Relaxed point defects in SeLiAsSr2 (P63/mmc)

Each is one defect in a periodic cell, named by the atoms that it adds and removes. Nearby atoms may have rearranged, and its site needn't be the most stable one. Unless it was free, the lattice is the bulk crystal's, which may come from another functional.

One Se vacancy (As14Li14Se13Sr28), relaxed in r2SCAN+rVV10:
69
Lattice="-8.8959 -7.7041 0 11.1199 -3.852 0 0 0 15.3288" pbc="T T T"
Se -4.452 -7.704 0
Se 0.002 -7.708 0
Se 4.446 -7.708 0
Se 6.676 -3.852 0
Se -2.222 -3.848 0
Se 2.222 -3.848 0
Sr -2.225 -8.988 1.775
Sr 2.224 -8.999 1.768
Sr -4.447 -5.135 1.775
Sr 0 -5.137 1.775
Sr 4.448 -5.136 1.773
Sr 8.906 -5.13 1.768
Sr 2.214 -1.279 1.768
As -0.002 -10.271 3.828
Li -4.448 -7.705 3.831
Li 0.001 -7.704 3.831
Li 4.449 -7.703 3.83
As -6.67 -6.419 3.828
As -2.224 -6.42 3.831
As 2.225 -6.425 3.824
As 6.676 -6.417 3.824
Li -2.224 -3.851 3.831
Li 2.224 -3.854 3.83
Li 6.671 -3.852 3.83
As 0 -2.57 3.828
As 4.443 -2.566 3.824
Li 0 0 3.796
Sr -2.225 -8.987 5.891
Sr 2.224 -8.993 5.886
Sr -4.447 -5.136 5.891
Sr 0 -5.137 5.891
Sr 4.448 -5.136 5.889
Sr 8.9 -5.133 5.886
Sr 2.219 -1.281 5.886
Se -4.449 -7.704 7.665
Se 0 -7.705 7.665
Se 4.447 -7.705 7.663
Se -2.223 -3.852 7.665
Se 2.224 -3.851 7.663
Se 6.673 -3.852 7.663
Se 0 0 7.664
Sr 0.005 -10.275 9.443
Sr -6.676 -6.423 9.443
Sr -2.224 -6.42 9.44
Sr 2.224 -6.419 9.438
Sr 6.671 -6.421 9.438
Sr 0 -2.563 9.443
Sr 4.449 -2.569 9.438
As -2.219 -8.99 11.505
As 2.224 -8.986 11.501
Li -4.447 -7.705 11.499
Li 0 -7.703 11.499
Li 4.448 -7.705 11.498
As -4.452 -5.139 11.505
As -0.001 -5.131 11.505
As 4.448 -5.136 11.498
As 8.894 -5.137 11.501
Li -2.225 -3.853 11.499
Li 2.223 -3.852 11.498
Li 6.672 -3.852 11.498
As 2.226 -1.285 11.501
Li 0 0 11.533
Sr 0.01 -10.278 13.561
Sr -6.682 -6.426 13.561
Sr -2.224 -6.42 13.556
Sr 2.224 -6.419 13.554
Sr 6.671 -6.421 13.554
Sr 0 -2.557 13.561
Sr 4.449 -2.568 13.554
